Relaxed structures from a DFT study of In on Zn's site at the threading mixed (a+c) dislocation in ZnO (P63mc)

They can include metastable forms and reference structures, such as a clean host or a free molecule. Learned potentials proposed many of the starting structures, and made any amorphous part.

The defect in the dipole's cell (InO336Zn335, charge +1), relaxed in r2SCAN:
672
Lattice="19.4025 -19.5811 2.2742 19.1206 19.5811 -3.3933 0 0 10.4225" pbc="T T T"
O 21.9 9.299 -1.966
O 17.11 12.093 -2.013
O 23.555 12.127 -1.997
O 15.625 14.97 -1.957
O 20.351 12.101 -1.934
Zn 28.355 7.501 -1.768
O 18.902 14.91 -1.828
O 22.136 14.927 -1.826
Zn 13.823 10.257 -1.655
Zn 26.728 10.26 -1.617
O 17.658 17.718 -1.611
O 20.869 17.715 -1.612
Zn 15.479 13.05 -1.458
Zn 26.883 4.754 -1.353
Zn 25.155 7.492 -1.425
Zn 17.028 10.197 -1.427
Zn 23.516 10.264 -1.392
Zn 25.183 13.064 -1.412
Zn 18.694 7.41 -1.313
Zn 21.95 7.458 -1.281
Zn 20.282 10.225 -1.333
Zn 18.722 13.01 -1.303
Zn 21.963 13.041 -1.289
Zn 17.272 15.816 -1.183
Zn 20.513 4.663 -1.103
Zn 23.731 4.691 -1.139
Zn 20.524 15.823 -1.132
Zn 35.744 0.889 -0.972
Zn 28.895 2.123 -1
Zn 32.541 1.261 -0.912
Zn 25.736 1.944 -0.888
Zn 19.276 18.615 -0.894
Zn 19.356 1.9 -0.821
Zn 22.552 1.907 -0.824
O 32.958 4.829 -0.672
Zn 21.32 -0.89 -0.481
Zn 24.499 -0.874 -0.495
Zn 27.636 -0.773 -0.507
O 8.45 1.938 -0.524
O 11.653 1.882 -0.541
Zn 34.608 3.756 -0.428
O 7.216 4.702 -0.292
Zn 13.011 0.554 -0.225
O 31.762 -4.45 -0.129
Zn 26.564 -3.657 -0.145
O 10.55 4.618 -0.13
O 9.028 7.47 -0.082
Zn 3.645 0.914 0.022
Zn 6.845 0.93 0.003
Zn 10.027 0.874 -0.01
O 29.838 4.805 0.03
Zn 17.034 -3.747 0.145
In 29.984 -3.336 0.099
O 10.694 10.305 0.068
Zn 28.389 -6.435 0.184
Zn 5.582 3.728 0.239
O 12.306 7.375 0.169
O 28.248 7.551 0.199
Zn 8.831 3.708 0.301
O 13.958 4.395 0.348
O 13.872 10.283 0.339
Zn 31.587 4.193 0.414
Zn 7.36 6.532 0.434
O 26.654 10.305 0.351
Zn 31.639 -6.388 0.494
Zn 12.125 3.563 0.51
O 15.473 7.348 0.483
O 25.117 7.487 0.544
O 15.51 13.1 0.531
O 12.345 -4.73 0.631
O 26.855 4.705 0.614
Zn 10.593 6.456 0.603
Zn 29.922 6.678 0.625
O 17.057 10.222 0.561
O 20.28 10.242 0.647
O 23.48 10.286 0.581
O 25.118 13.121 0.562
Zn 15.583 -6.579 0.682
O 33.862 -1.756 0.677
O 18.72 7.399 0.673
O 21.948 7.444 0.695
O 18.721 13.053 0.68
O 21.931 13.084 0.688
O 10.743 -7.49 0.796
O 17.252 4.541 0.773
O 23.746 4.644 0.836
Zn 12.232 9.261 0.801
Zn 28.326 9.405 0.815
O 17.267 15.881 0.806
Zn 33.403 -3.663 0.91
O 30.738 -1.414 0.944
O 20.536 4.617 0.882
Zn 13.825 6.312 0.936
O 20.491 15.883 0.851
Zn 14.048 -3.932 1.037
O 35.732 0.984 1.012
O 29.031 1.955 0.981
Zn 13.82 12.163 0.972
O 32.483 1.209 1.079
O 25.819 1.852 1.097
Zn 26.769 6.604 1.089
Zn 15.408 9.245 1.074
Zn 25.12 9.358 1.126
O 19.224 18.683 1.085
O 7.59 -7.465 1.18
Zn 12.423 -6.59 1.216
O 9.296 -4.688 1.203
O 16.172 1.713 1.179
O 19.386 1.825 1.165
O 22.6 1.844 1.16
Zn 28.486 3.846 1.174
Zn 18.661 9.289 1.249
Zn 17.079 12.089 1.209
Zn 23.564 12.134 1.242
Zn 17.079 6.461 1.253
Zn 23.577 6.541 1.325
Zn 21.909 9.325 1.27
Zn 20.339 12.101 1.297
Zn 15.585 14.931 1.258
Zn 10.818 -9.338 1.399
Zn 35.503 -0.943 1.413
Zn 15.582 3.617 1.353
Zn 20.347 6.52 1.374
Zn 18.88 14.883 1.397
Zn 22.121 14.908 1.408
O 6.198 -4.633 1.462
O 11.33 -1.95 1.508
O 14.927 -1.378 1.548
O 21.357 -0.962 1.502
O 24.572 -0.95 1.484
O 27.778 -0.922 1.475
Zn 25.363 3.744 1.487
O 34.501 3.823 1.527
O 8.163 -1.822 1.647
O 18.131 -1.024 1.557
Zn 32.436 -0.745 1.577
Zn 18.901 3.72 1.554
Zn 22.16 3.735 1.585
Zn 17.631 17.659 1.615
Zn 20.844 17.677 1.617
Zn 9.25 -6.571 1.697
O 4.959 -1.832 1.742
O 12.969 0.584 1.73
Zn 10.946 -3.838 1.756
O 23.366 -3.746 1.793
O 26.632 -3.742 1.845
Zn 27.479 1.023 1.81
Zn 34.187 1.906 1.81
O 20.146 -3.757 1.864
Zn 17.827 0.901 1.924
Zn 21.003 0.946 1.902
Zn 24.222 0.96 1.875
Zn 30.785 1.844 1.874
O 20.13 -14.896 2.036
O 23.349 -14.887 1.955
O 21.911 -6.544 2.039
O 25.152 -6.531 2.026
O 3.663 0.96 2.003
O 6.872 0.984 1.982
O 10.046 0.952 1.962
O 21.898 -12.118 2.114
O 25.144 -12.103 2.083
O 23.571 -9.325 2.106
O 16.974 -3.882 2.106
Zn 7.822 -3.712 2.08
Zn 14.853 0.629 2.099
O 20.345 -9.342 2.211
O 26.829 -9.314 2.15
O 18.703 -6.587 2.227
O 28.41 -6.511 2.168
O 29.924 -3.766 2.193
Zn 4.629 -3.72 2.222
Zn 22.971 -1.848 2.221
Zn 26.177 -1.833 2.216
O 5.602 3.779 2.224
O 31.383 3.755 2.244
Zn 19.84 -18.699 2.342
O 16.98 -14.834 2.253
O 18.695 -12.095 2.289
Zn 19.772 -1.858 2.274
Zn 29.368 -1.755 2.325
Zn 13.05 -1.459 2.331
Zn 9.825 -0.974 2.336
O 8.872 3.779 2.291
Zn 16.588 -1.973 2.368
Zn 6.584 -0.921 2.42
O 7.381 6.576 2.417
Zn 21.763 -15.884 2.543
O 17.128 -9.32 2.484
O 31.689 -6.369 2.491
Zn 21.772 -4.644 2.532
Zn 24.984 -4.626 2.518
Zn 3.361 -0.938 2.471
O 12.207 3.671 2.513
O 15.511 -12.051 2.623
O 15.494 -6.544 2.647
Zn 33.103 4.659 2.617
O 10.634 6.499 2.591
O 29.855 6.557 2.59
Zn 18.584 -15.909 2.671
Zn 23.532 -13.064 2.678
Zn 25.195 -10.247 2.74
Zn 23.536 -7.446 2.686
Zn 26.762 -7.434 2.738
Zn 18.638 -4.689 2.707
Zn 28.218 -4.619 2.695
Zn 11.73 1.735 2.679
Zn 2.065 1.849 2.73
Zn 5.275 1.88 2.698
Zn 8.487 1.87 2.708
Zn 20.326 -13.082 2.777
Zn 21.983 -10.27 2.776
Zn 28.436 -10.242 2.845
Zn 20.355 -7.472 2.797
O 12.273 9.273 2.797
O 28.26 9.333 2.781
O 13.924 -9.302 2.906
Zn 30.027 -7.381 2.938
O 13.85 -3.666 2.89
O 33.404 -3.598 2.908
Zn 7.231 4.669 2.933
O 13.879 6.315 2.939
Zn 17.162 -13.041 3.032
Zn 18.787 -10.257 2.966
O 13.865 12.175 2.972
O 12.315 -12.043 3.119
Zn 17.173 -7.458 3.09
Zn 31.62 -4.471 3.109
O 28.379 3.705 3.142
Zn 10.531 4.572 3.081
O 26.705 6.521 3.058
Zn 9.001 7.46 3.137
O 15.446 9.234 3.069
O 25.082 9.316 3.096
O 12.334 -6.503 3.184
Zn 15.508 -4.654 3.193
O 17.114 6.423 3.242
O 18.678 9.272 3.232
O 21.899 9.298 3.246
O 17.103 12.1 3.2
O 23.554 12.127 3.215
Zn 15.609 -10.219 3.317
Zn 30.033 4.756 3.302
O 23.542 6.481 3.299
Zn 10.65 10.304 3.282
O 20.348 12.103 3.277
O 15.606 14.987 3.258
O 10.731 -9.276 3.367
O 35.438 -0.868 3.392
O 15.647 3.54 3.359
O 20.345 6.474 3.354
Zn 12.24 7.36 3.378
Zn 28.354 7.508 3.449
O 18.894 14.914 3.384
O 22.133 14.928 3.386
Zn 14.025 -12.926 3.484
O 32.358 -0.643 3.53
O 18.911 3.653 3.544
O 25.297 3.657 3.46
Zn 13.841 4.391 3.529
Zn 14.008 -7.457 3.552
O 22.13 3.661 3.565
Zn 13.821 10.262 3.555
Zn 26.726 10.261 3.595
O 17.644 17.721 3.6
O 20.864 17.715 3.599
O 9.162 -6.499 3.665
O 10.806 -3.703 3.72
Zn 15.414 7.338 3.696
Zn 12.41 -10.195 3.769
O 27.364 0.921 3.788
O 30.613 1.356 3.759
O 34.201 2.06 3.785
Zn 25.156 7.489 3.786
Zn 17.026 10.201 3.784
Zn 23.516 10.263 3.818
Zn 15.47 13.062 3.752
Zn 25.181 13.065 3.8
Zn 12.513 -4.669 3.882
Zn 33.801 -1.867 3.883
O 17.787 0.828 3.901
O 20.956 0.865 3.881
O 24.149 0.867 3.856
Zn 26.889 4.747 3.854
Zn 18.695 7.411 3.898
Zn 21.952 7.456 3.929
Zn 20.281 10.226 3.878
Zn 18.719 13.013 3.907
Zn 21.962 13.041 3.922
Zn 10.84 -7.439 4.043
Zn 17.212 4.595 3.983
Zn 17.261 15.819 4.03
O 7.731 -3.631 4.052
O 14.774 0.574 4.059
Zn 20.516 4.662 4.108
Zn 23.736 4.685 4.071
Zn 20.519 15.824 4.079
O 4.568 -3.654 4.199
O 22.92 -1.924 4.199
O 26.118 -1.921 4.193
Zn 35.743 0.892 4.239
Zn 28.879 2.108 4.215
O 19.843 -18.642 4.324
O 16.59 -2.102 4.345
O 19.721 -1.936 4.252
O 29.291 -1.867 4.252
O 12.963 -1.325 4.295
O 9.733 -0.881 4.322
Zn 32.558 1.218 4.285
Zn 25.742 1.926 4.322
Zn 19.269 18.616 4.315
Zn 7.629 -7.444 4.426
O 6.508 -0.845 4.401
Zn 16.153 1.847 4.389
Zn 19.357 1.899 4.39
Zn 22.555 1.902 4.387
O 21.764 -15.836 4.523
Zn 9.328 -4.713 4.451
O 21.716 -4.693 4.507
O 24.968 -4.666 4.502
O 3.301 -0.872 4.45
Zn 30.633 -0.51 4.509
O 18.554 -15.848 4.647
O 32.908 4.758 4.556
O 23.531 -13.025 4.657
O 25.202 -10.222 4.721
O 23.518 -7.453 4.663
O 26.79 -7.421 4.725
O 18.541 -4.756 4.674
Zn 6.193 -4.65 4.703
O 28.275 -4.609 4.686
Zn 11.248 -2.073 4.749
Zn 21.324 -0.892 4.729
Zn 24.514 -0.888 4.712
Zn 27.646 -0.809 4.704
O 2.014 1.907 4.708
O 5.23 1.938 4.677
O 8.45 1.939 4.687
O 11.653 1.882 4.671
O 20.295 -13.046 4.751
O 21.955 -10.253 4.75
O 28.465 -10.218 4.834
O 20.292 -7.49 4.767
Zn 14.893 -1.303 4.778
Zn 18.108 -0.915 4.78
Zn 34.589 3.723 4.792
O 18.724 -10.258 4.935
O 30.077 -7.369 4.939
Zn 8.125 -1.873 4.878
O 7.215 4.703 4.919
O 17.088 -13.024 4.999
Zn 23.332 -3.687 5.023
Zn 4.93 -1.867 4.973
Zn 13.01 0.554 4.985
Zn 18.266 -17.748 5.093
O 17.075 -7.507 5.057
O 15.349 -4.767 5.148
O 31.701 -4.431 5.128
Zn 20.14 -3.681 5.097
Zn 26.566 -3.659 5.085
O 10.55 4.619 5.081
O 9.027 7.473 5.129
Zn 23.387 -14.92 5.189
Zn 3.644 0.916 5.233
Zn 6.844 0.931 5.214
Zn 10.026 0.875 5.202
Zn 20.19 -14.938 5.276
Zn 25.149 -12.107 5.315
O 15.511 -10.268 5.282
Zn 23.575 -9.304 5.34
Zn 21.912 -6.497 5.275
Zn 25.13 -6.49 5.252
Zn 29.877 -3.604 5.272
O 29.882 4.776 5.259
O 10.694 10.311 5.279
O 13.895 -13.046 5.444
Zn 21.931 -12.125 5.352
Zn 26.81 -9.293 5.382
Zn 28.374 -6.461 5.406
Zn 17.033 -3.747 5.356
O 12.305 7.376 5.381
O 28.267 7.537 5.414
Zn 17.059 -14.916 5.496
Zn 18.752 -12.122 5.533
Zn 20.376 -9.325 5.453
O 13.898 -7.513 5.516
Zn 18.736 -6.538 5.473
Zn 5.58 3.73 5.45
Zn 8.83 3.709 5.512
O 13.957 4.396 5.56
Zn 7.36 6.533 5.646
O 13.871 10.286 5.55
O 26.661 10.3 5.563
O 12.321 -10.259 5.734
Zn 17.188 -9.34 5.732
Zn 31.627 -6.374 5.691
Zn 12.124 3.564 5.721
Zn 31.582 3.994 5.666
O 15.472 7.349 5.694
O 15.509 13.103 5.741
O 12.347 -4.727 5.844
O 26.856 4.714 5.819
Zn 10.592 6.458 5.814
Zn 29.942 6.649 5.841
O 25.119 7.489 5.754
O 17.056 10.223 5.772
O 23.482 10.286 5.791
O 25.121 13.118 5.773
Zn 15.586 -12.122 5.881
Zn 15.581 -6.576 5.893
O 33.817 -1.727 5.88
O 18.719 7.4 5.884
O 21.948 7.446 5.905
O 20.279 10.242 5.857
O 18.722 13.053 5.89
O 21.931 13.083 5.899
O 10.744 -7.488 6.008
O 17.251 4.541 5.984
O 23.743 4.649 6.045
Zn 12.232 9.263 6.012
Zn 28.332 9.395 6.025
O 17.27 15.881 6.019
Zn 33.356 -3.651 6.086
O 20.534 4.618 6.092
Zn 13.825 6.313 6.147
O 20.493 15.882 6.062
Zn 14.01 -9.348 6.152
O 35.745 0.995 6.225
O 32.573 1.348 6.244
O 28.971 1.983 6.178
Zn 13.82 12.166 6.182
Zn 14.049 -3.923 6.251
O 25.79 1.865 6.303
Zn 26.772 6.609 6.298
Zn 15.407 9.246 6.283
Zn 25.122 9.359 6.338
O 19.23 18.684 6.293
Zn 12.426 -12.095 6.36
O 7.589 -7.463 6.391
Zn 12.424 -6.588 6.427
O 9.295 -4.687 6.414
O 30.614 -0.53 6.444
O 16.17 1.712 6.39
O 19.381 1.825 6.376
O 22.588 1.846 6.37
Zn 28.487 3.858 6.39
Zn 17.078 12.091 6.418
Zn 17.078 6.461 6.463
Zn 23.578 6.545 6.535
Zn 18.66 9.29 6.459
Zn 21.909 9.327 6.481
Zn 20.339 12.101 6.508
Zn 23.565 12.134 6.454
Zn 15.583 14.935 6.463
Zn 10.82 -9.336 6.612
Zn 35.491 -0.932 6.617
Zn 15.581 3.616 6.564
Zn 20.346 6.521 6.585
Zn 18.882 14.882 6.608
Zn 22.122 14.908 6.619
O 6.197 -4.633 6.673
O 11.328 -1.949 6.719
O 21.346 -0.963 6.712
O 24.547 -0.951 6.692
O 27.668 -0.887 6.656
Zn 25.362 3.754 6.697
O 34.524 3.862 6.747
O 14.923 -1.384 6.758
O 18.125 -1.026 6.768
Zn 32.502 -0.642 6.804
Zn 18.899 3.72 6.765
Zn 22.159 3.737 6.795
Zn 17.64 17.66 6.826
Zn 20.848 17.677 6.828
Zn 9.25 -6.571 6.908
O 8.162 -1.822 6.859
O 12.968 0.585 6.941
Zn 10.945 -3.837 6.967
O 23.363 -3.75 7.007
O 4.956 -1.832 6.953
Zn 27.446 1.039 7.024
Zn 30.708 1.532 7.022
O 18.215 -17.678 7.07
O 20.143 -3.761 7.076
O 26.63 -3.728 7.078
Zn 17.824 0.9 7.136
Zn 20.996 0.945 7.113
Zn 24.208 0.959 7.083
Zn 34.229 1.951 7.056
O 20.123 -14.897 7.248
O 23.347 -14.886 7.167
O 25.154 -6.531 7.234
O 3.664 0.96 7.214
O 6.872 0.984 7.193
O 10.045 0.953 7.174
O 21.895 -12.119 7.325
O 25.144 -12.098 7.296
O 23.571 -9.325 7.317
O 21.91 -6.548 7.25
O 16.972 -3.886 7.317
Zn 7.821 -3.712 7.291
O 29.976 -3.647 7.292
Zn 29.349 -1.715 7.284
Zn 14.852 0.627 7.31
O 20.34 -9.348 7.423
O 26.834 -9.297 7.368
O 18.699 -6.594 7.439
O 28.426 -6.466 7.397
Zn 4.626 -3.719 7.433
Zn 22.956 -1.852 7.431
O 5.604 3.779 7.435
O 16.954 -14.851 7.461
O 18.683 -12.104 7.5
Zn 19.765 -1.861 7.486
Zn 26.147 -1.828 7.453
Zn 13.047 -1.456 7.543
Zn 9.823 -0.973 7.547
O 31.384 3.679 7.514
O 8.873 3.78 7.502
Zn 19.84 -18.698 7.553
Zn 16.584 -1.977 7.58
Zn 6.582 -0.921 7.631
O 7.382 6.578 7.628
O 17.118 -9.334 7.698
O 31.687 -6.365 7.694
Zn 21.769 -4.649 7.743
Zn 24.985 -4.629 7.724
Zn 3.357 -0.938 7.681
O 12.207 3.672 7.725
Zn 21.759 -15.882 7.754
O 15.486 -12.081 7.843
Zn 28.284 -4.543 7.847
Zn 33.066 4.659 7.803
O 10.633 6.5 7.802
O 29.856 6.544 7.807
Zn 18.574 -15.908 7.88
Zn 23.532 -13.061 7.889
Zn 23.539 -7.446 7.896
Zn 26.775 -7.41 7.948
O 15.493 -6.55 7.858
Zn 18.635 -4.695 7.918
Zn 11.729 1.736 7.89
Zn 2.068 1.85 7.942
Zn 5.276 1.881 7.909
Zn 8.487 1.871 7.919
Zn 20.32 -13.082 7.987
Zn 21.982 -10.271 7.987
Zn 25.199 -10.24 7.951
Zn 20.353 -7.477 8.008
O 12.272 9.275 8.008
O 28.26 9.329 7.991
Zn 28.436 -10.239 8.056
O 13.921 -9.309 8.117
Zn 30.029 -7.377 8.15
O 13.851 -3.67 8.106
O 33.42 -3.582 8.095
Zn 7.232 4.672 8.144
Zn 17.149 -13.056 8.241
Zn 18.781 -10.265 8.176
Zn 31.645 -4.459 8.213
O 13.879 6.316 8.15
O 13.871 12.17 8.182
O 12.315 -12.05 8.324
Zn 17.169 -7.47 8.3
Zn 10.53 4.574 8.292
O 26.701 6.524 8.267
Zn 9.002 7.464 8.348
O 15.448 9.232 8.279
O 25.082 9.317 8.307
O 12.334 -6.507 8.395
Zn 15.507 -4.661 8.405
O 28.36 3.706 8.361
O 18.679 9.27 8.443
Zn 15.597 -10.243 8.527
Zn 30.036 4.721 8.48
O 17.114 6.422 8.453
O 23.54 6.486 8.509
Zn 10.651 10.309 8.495
O 10.735 -9.28 8.579
O 35.457 -0.864 8.593
O 15.646 3.54 8.57
O 20.344 6.474 8.565
Zn 12.24 7.361 8.589
Zn 13.995 -12.988 8.69
O 25.29 3.668 8.671
Zn 13.84 4.391 8.74
Zn 14.007 -7.464 8.764
O 32.432 -0.604 8.757
O 18.91 3.653 8.755
O 22.127 3.664 8.776
O 9.164 -6.501 8.876
O 10.806 -3.703 8.931
Zn 15.413 7.336 8.908
Zn 12.412 -10.208 8.982
O 27.361 0.955 9.014
O 30.614 1.345 9.002
O 34.202 2.078 9.038
Zn 12.511 -4.672 9.092
Zn 33.827 -1.87 9.109
O 17.787 0.828 9.113
O 20.956 0.866 9.093
O 24.148 0.877 9.067
O 29.191 -1.771 9.236
Zn 17.211 4.594 9.194
Zn 10.841 -7.444 9.254
O 7.732 -3.632 9.263
O 14.775 0.573 9.27
O 4.57 -3.656 9.41
O 22.917 -1.922 9.411
O 26.11 -1.902 9.435
O 19.849 -18.642 9.535
O 19.72 -1.935 9.464
O 12.963 -1.325 9.506
O 9.734 -0.882 9.534
Zn 7.631 -7.448 9.637
O 16.59 -2.102 9.557
O 6.51 -0.846 9.612
Zn 30.632 -0.52 9.6
Zn 16.152 1.847 9.6
O 21.768 -15.835 9.734
Zn 9.329 -4.715 9.662
O 21.72 -4.691 9.719
O 24.974 -4.667 9.709
O 3.304 -0.873 9.661
O 18.562 -15.842 9.856
O 23.535 -13.022 9.867
O 25.208 -10.213 9.931
O 23.523 -7.45 9.874
O 26.805 -7.397 9.935
O 18.544 -4.755 9.885
Zn 6.195 -4.652 9.914
O 28.334 -4.551 9.878
O 2.015 1.907 9.92
O 5.231 1.936 9.888
O 20.3 -13.043 9.961
O 21.959 -10.25 9.961
O 28.467 -10.212 10.044
O 20.296 -7.487 9.977
Zn 11.249 -2.074 9.96
Zn 14.893 -1.304 9.991
Zn 18.107 -0.915 9.991
O 18.729 -10.252 10.145
Zn 8.126 -1.875 10.089
O 17.098 -13.008 10.207
O 30.085 -7.361 10.151
Zn 23.335 -3.686 10.232
Zn 4.932 -1.868 10.184
Zn 18.278 -17.742 10.305
O 17.078 -7.505 10.267
Zn 20.142 -3.681 10.308
Zn 23.39 -14.917 10.399
O 15.352 -4.771 10.36
Zn 20.197 -14.934 10.486
Zn 25.153 -12.1 10.525
O 15.513 -10.263 10.491
Zn 21.915 -6.496 10.486
Zn 25.132 -6.488 10.469
Zn 21.935 -12.122 10.563
Zn 23.579 -9.302 10.552
Zn 26.816 -9.278 10.588
Zn 17.079 -14.895 10.711
O 13.893 -13.038 10.652
Zn 18.761 -12.113 10.745
Zn 20.381 -9.321 10.664
O 13.899 -7.514 10.728
Zn 18.738 -6.537 10.683
O 12.32 -10.262 10.948
Zn 17.19 -9.339 10.94
Zn 15.584 -12.121 11.081
Zn 14.009 -9.35 11.362
Zn 12.423 -12.101 11.573
O 18.215 -17.675 12.282
